Relaxed crystal structures

HgZnGe2Sb4 (I-4), relaxed in r2SCAN+rVV10:
{"group": "I-4", "cell": {"a": 6.212, "c": 12.228}, "sites": [["Hg", "2a", 0, 0, 0], ["Zn", "2c", 0, 0.5, 0.25], ["Ge", "2b", 0, 0, 0.5], ["Ge", "2d", 0, 0.5, 0.75], ["Sb", "8g", 0.2565, 0.2603, 0.1291]]}

HgSnAs2 (P-4m2), relaxed in r2SCAN+rVV10:
{"group": "P-4m2", "cell": {"a": 4.266, "c": 6.172}, "sites": [["Hg", "1a", 0, 0, 0], ["Sn", "1c", 0.5, 0.5, 0.5], ["As", "2g", 0, 0.5, 0.2474]]}

ZnSnAs2 (P-4m2), relaxed in r2SCAN+rVV10:
{"group": "P-4m2", "cell": {"a": 4.144, "c": 5.809}, "sites": [["Zn", "1a", 0, 0, 0], ["Sn", "1c", 0.5, 0.5, 0.5], ["As", "2g", 0, 0.5, 0.2242]]}
